Relaxed surfaces of Sr3Co2O6 (R-3c)

Miller indices refer to the conventional cell with roughly a = 9.6 Å, c = 10.7 Å. A slab's termination, or an adsorbate's site, needn't be the most stable one. Unless it was free, the lattice is the bulk crystal's, which may come from another functional.

A (11-20) slab with H added as an adsorbate (8 Co, 1 H, 24 O and 12 Sr atoms, net moment 0.9 μB), relaxed in r2SCAN with the first 24 atoms held:
45
Lattice="6.5737 0 0 -0.8061 8.8557 0 0 0 23.696" pbc="T T F"
Sr 0.865 0.517 6.663
Sr 2.019 3.91 6.663
O 0.085 5.603 6.75
O 1.993 7.681 6.75
Sr 4.326 6.642 7.087
O 2.925 1.691 7.312
O -0.041 2.737 7.312
O 5.2 0.188 7.605
O 4.257 4.24 7.605
Co 4.729 2.214 8.035
Co 1.039 6.642 8.084
Co 6.097 4.446 8.194
Co 2.554 8.838 8.194
O 1.358 4.699 8.815
O 0.72 8.585 8.815
O 5.737 6.07 9.123
O 2.915 7.214 9.123
Sr 1.442 2.214 9.562
O 3.829 1.103 9.663
O 5.628 3.325 9.663
Sr 3.576 5.014 10.008
Sr 5.075 8.269 10.008
Sr 0.289 5.014 11.188
Sr 1.789 8.269 11.188
O 0.522 1.033 11.48
Sr 4.753 2.212 11.631
O 2.325 3.333 11.56
O 2.449 6.078 12.022
O -0.405 7.193 12.25
O 4.661 4.617 12.301
O 4.03 8.611 12.48
Co 4.276 6.649 12.818
Co 2.853 4.478 13
Co 0.119 0.08 13.055
Co 1.51 2.32 13.186
O 1.963 0.288 13.59
O 1.032 4.355 13.637
O 6.264 1.801 13.852
O 3.31 2.837 13.943
Sr 1.166 6.691 14.133
O 3.49 5.735 14.359
Sr 5.353 4.039 14.496
Sr 4.161 0.65 14.551
O 5.572 8.112 14.875
H -0.477 8.811 15.292

A (11-20) slab (8 Co, 24 O and 12 Sr atoms), relaxed in r2SCAN with the first 24 atoms held:
44
Lattice="6.5737 0 0 -0.8061 8.8557 0 0 0 23.696" pbc="T T F"
Sr 0.865 0.517 6.663
Sr 2.019 3.91 6.663
O 0.085 5.603 6.75
O 1.993 7.681 6.75
Sr 4.326 6.642 7.087
O 2.925 1.691 7.312
O -0.041 2.737 7.312
O 5.2 0.188 7.605
O 4.257 4.24 7.605
Co 4.729 2.214 8.035
Co 1.039 6.642 8.084
Co 6.097 4.446 8.194
Co 2.554 8.838 8.194
O 1.358 4.699 8.815
O 0.72 8.585 8.815
O 5.737 6.07 9.123
O 2.915 7.214 9.123
Sr 1.442 2.214 9.562
O 3.829 1.103 9.663
O 5.628 3.325 9.663
Sr 3.576 5.014 10.008
Sr 5.075 8.269 10.008
Sr 0.289 5.014 11.188
Sr 1.789 8.269 11.188
O 0.544 1.105 11.537
O 2.343 3.326 11.532
Sr 4.729 2.212 11.635
O 2.45 6.069 12.073
O -0.372 7.213 12.073
O 4.644 4.699 12.382
O 4.006 8.584 12.381
Co 2.81 4.445 13.002
Co -0.733 8.836 13.005
Co 4.325 6.641 13.111
Co 1.44 2.217 13.164
O 1.912 0.187 13.594
O 0.97 4.237 13.59
O 6.211 1.69 13.888
O 3.245 2.736 13.885
Sr 1.035 6.641 14.11
O 3.369 5.602 14.447
O 5.279 7.678 14.447
Sr 4.15 0.514 14.534
Sr 5.301 3.909 14.534

A (11-20) slab (8 Co, 24 O and 12 Sr atoms), relaxed in HSE06+D4 with the first 24 atoms held:
44
Lattice="6.5737 0 0 -0.8061 8.8557 0 0 0 23.696" pbc="T T F"
Sr 0.865 0.517 6.663
Sr 2.019 3.91 6.663
O 0.085 5.603 6.75
O 1.993 7.681 6.75
Sr 4.326 6.642 7.087
O 2.925 1.691 7.312
O -0.041 2.737 7.312
O 5.2 0.188 7.605
O 4.257 4.24 7.605
Co 4.729 2.214 8.035
Co 1.039 6.642 8.084
Co 6.097 4.446 8.194
Co 2.554 8.838 8.194
O 1.358 4.699 8.815
O 0.72 8.585 8.815
O 5.737 6.07 9.123
O 2.915 7.214 9.123
Sr 1.442 2.214 9.562
O 3.829 1.103 9.663
O 5.628 3.325 9.663
Sr 3.576 5.014 10.008
Sr 5.075 8.269 10.008
Sr 0.289 5.014 11.188
Sr 1.789 8.269 11.188
O 0.56 1.12 11.54
O 2.323 3.308 11.54
Sr 4.729 2.214 11.598
O 2.498 6.086 12.069
O -0.42 7.198 12.069
O 4.645 4.655 12.337
O 4.006 8.628 12.337
Co 2.828 4.444 12.977
Co -0.75 8.84 12.977
Co 1.442 2.214 13.142
Co 4.326 6.642 13.086
O 1.904 0.187 13.576
O 0.98 4.24 13.576
O 6.235 1.697 13.867
O 3.222 2.731 13.867
Sr 1.039 6.642 14.047
O 3.427 5.657 14.365
O 5.224 7.627 14.365
Sr 4.141 0.526 14.464
Sr 5.316 3.902 14.464

A (11-20) slab with H added as an adsorbate (8 Co, 1 H, 24 O and 12 Sr atoms, net moment 1 μB), relaxed in HSE06+D4 with the first 24 atoms held:
45
Lattice="6.5737 0 0 -0.8061 8.8557 0 0 0 23.696" pbc="T T F"
Sr 0.865 0.517 6.663
Sr 2.019 3.91 6.663
O 0.085 5.603 6.75
O 1.993 7.681 6.75
Sr 4.326 6.642 7.087
O 2.925 1.691 7.312
O -0.041 2.737 7.312
O 5.2 0.188 7.605
O 4.257 4.24 7.605
Co 4.729 2.214 8.035
Co 1.039 6.642 8.084
Co 6.097 4.446 8.194
Co 2.554 8.838 8.194
O 1.358 4.699 8.815
O 0.72 8.585 8.815
O 5.737 6.07 9.123
O 2.915 7.214 9.123
Sr 1.442 2.214 9.562
O 3.829 1.103 9.663
O 5.628 3.325 9.663
Sr 3.576 5.014 10.008
Sr 5.075 8.269 10.008
Sr 0.289 5.014 11.188
Sr 1.789 8.269 11.188
O 0.517 1.057 11.468
Sr 4.752 2.218 11.604
O 2.302 3.277 11.58
O 2.445 6.067 11.988
O -0.374 7.22 12.201
O 4.649 4.606 12.277
O 4.04 8.651 12.454
Co 4.299 6.671 12.794
Co 0.127 0.081 13.014
Co 2.84 4.479 12.976
Co 1.498 2.308 13.171
O 1.966 0.306 13.547
O 1.003 4.321 13.598
O 6.303 1.807 13.828
O 3.249 2.809 13.926
Sr 1.186 6.659 14.073
O 3.467 5.723 14.333
Sr 4.17 0.639 14.505
Sr 5.3 4.059 14.454
O 5.576 8.101 14.81
H -0.469 8.783 15.239
